Relaxed surfaces of Ni2SnTe2 (P63/mmc)

Miller indices refer to the conventional cell with roughly a = 4.0 Å, c = 15.8 Å. A slab's termination, or an adsorbate's site, needn't be the most stable one. Unless it was free, the lattice is the bulk crystal's, which may come from another functional.

A (0001) slab (4 Ni, 2 Sn and 4 Te atoms), relaxed in r2SCAN:
10
Lattice="3.8797 0 0 -1.9398 3.3599 0 0 0 27.5367" pbc="T T F"
Te 0 2.24 7.127
Ni 0 0 8.359
Sn 1.94 1.12 9.68
Ni 0 0 11.046
Te 0 2.24 12.26
Te 1.94 1.12 15.277
Ni 0 0 16.49
Sn 0 2.24 17.857
Ni 0 0 19.177
Te 1.94 1.12 20.41

A (0001) slab with CO2H added as an adsorbate (1 C, 1 H, 12 Ni, 2 O, 6 Sn and 12 Te atoms), relaxed in r2SCAN with the first 21 atoms held:
34
Lattice="0 6.7198 0 -5.8195 3.3599 0 0 0 27.5367" pbc="T T F"
Te -3.88 2.24 5.877
Te 0 2.24 5.877
Te -1.94 5.6 5.877
Ni 0 0 7.109
Ni -1.94 3.36 7.109
Ni -3.88 6.72 7.109
Sn -1.94 1.12 8.43
Sn -3.88 4.48 8.43
Sn 0 4.48 8.43
Ni 0 0 9.796
Ni -1.94 3.36 9.796
Ni -3.88 6.72 9.796
Te -3.88 2.24 11.01
Te 0 2.24 11.01
Te -1.94 5.6 11.01
Te -1.94 1.12 14.027
Te -3.88 4.48 14.027
Te 0 4.48 14.027
Ni 0 0 15.24
Ni -1.94 3.36 15.24
Ni -3.88 6.72 15.24
Sn -0.018 2.253 16.557
Sn -1.922 5.613 16.557
Sn -3.88 8.935 16.555
Ni -1.919 3.345 17.93
Ni -0.021 6.705 17.93
Ni -3.88 6.75 17.937
Te -3.88 4.49 18.995
Te -1.932 1.123 19.162
Te -0.008 4.483 19.162
H -3.88 6.353 21.202
C -3.88 4.447 21.273
O -3.88 3.403 21.833
O -3.88 5.634 21.857

A (0001) slab with CO2H added as an adsorbate (1 C, 1 H, 12 Ni, 2 O, 6 Sn and 12 Te atoms), relaxed in r2SCAN with the first 21 atoms held:
34
Lattice="0 6.7198 0 -5.8195 3.3599 0 0 0 27.5367" pbc="T T F"
Te -3.88 2.24 5.877
Te 0 2.24 5.877
Te -1.94 5.6 5.877
Ni 0 0 7.109
Ni -1.94 3.36 7.109
Ni -3.88 6.72 7.109
Sn -1.94 1.12 8.43
Sn -3.88 4.48 8.43
Sn 0 4.48 8.43
Ni 0 0 9.796
Ni -1.94 3.36 9.796
Ni -3.88 6.72 9.796
Te -3.88 2.24 11.01
Te 0 2.24 11.01
Te -1.94 5.6 11.01
Te -1.94 1.12 14.027
Te -3.88 4.48 14.027
Te 0 4.48 14.027
Ni 0 0 15.24
Ni -1.94 3.36 15.24
Ni -3.88 6.72 15.24
Sn -0.019 2.256 16.556
Sn -1.918 5.613 16.557
Sn -3.876 8.935 16.557
Ni -1.914 3.353 17.938
Ni -3.873 6.746 17.938
Ni -0.011 6.713 17.927
Te -3.886 4.476 18.954
Te -1.93 1.127 19.157
Te -5.808 7.845 19.156
O -4.288 4.258 21.032
O -2.36 5.35 21.438
C -3.366 4.782 21.802
H -3.62 4.642 22.866

A (0001) slab (12 Ni, 6 Sn and 12 Te atoms), relaxed in HSE06+D4 with the first 21 atoms held:
30
Lattice="0 6.7198 0 -5.8195 3.3599 0 0 0 27.5367" pbc="T T F"
Te -3.88 2.24 5.877
Te 0 2.24 5.877
Te -1.94 5.6 5.877
Ni 0 0 7.109
Ni -1.94 3.36 7.109
Ni -3.88 6.72 7.109
Sn -1.94 1.12 8.43
Sn -3.88 4.48 8.43
Sn 0 4.48 8.43
Ni 0 0 9.796
Ni -1.94 3.36 9.796
Ni -3.88 6.72 9.796
Te -3.88 2.24 11.01
Te 0 2.24 11.01
Te -1.94 5.6 11.01
Te -1.94 1.12 14.027
Te -3.88 4.48 14.027
Te 0 4.48 14.027
Ni 0 0 15.24
Ni -1.94 3.36 15.24
Ni -3.88 6.72 15.24
Sn -3.88 2.24 16.553
Sn 0 2.24 16.553
Sn -1.94 5.6 16.553
Ni 0 0 17.875
Ni -1.94 3.36 17.875
Ni -3.88 6.72 17.875
Te -1.94 1.12 19.064
Te -3.88 4.48 19.064
Te 0 4.48 19.064

A (0001) slab with CO2H added as an adsorbate (1 C, 1 H, 12 Ni, 2 O, 6 Sn and 12 Te atoms), relaxed in HSE06+D4 with the first 21 atoms held:
34
Lattice="0 6.7198 0 -5.8195 3.3599 0 0 0 27.5367" pbc="T T F"
Te -3.88 2.24 5.877
Te 0 2.24 5.877
Te -1.94 5.6 5.877
Ni 0 0 7.109
Ni -1.94 3.36 7.109
Ni -3.88 6.72 7.109
Sn -1.94 1.12 8.43
Sn -3.88 4.48 8.43
Sn 0 4.48 8.43
Ni 0 0 9.796
Ni -1.94 3.36 9.796
Ni -3.88 6.72 9.796
Te -3.88 2.24 11.01
Te 0 2.24 11.01
Te -1.94 5.6 11.01
Te -1.94 1.12 14.027
Te -3.88 4.48 14.027
Te 0 4.48 14.027
Ni 0 0 15.24
Ni -1.94 3.36 15.24
Ni -3.88 6.72 15.24
Sn -0.031 2.261 16.518
Sn -1.906 5.62 16.515
Sn -3.877 8.922 16.518
Ni -1.922 3.36 17.879
Ni -3.871 6.737 17.882
Ni -0.01 6.714 17.873
Te -3.889 4.474 18.853
Te -1.931 1.137 19.061
Te -5.803 7.839 19.061
O -4.222 4.268 20.876
O -2.322 5.379 21.302
C -3.312 4.796 21.657
H -3.571 4.636 22.716
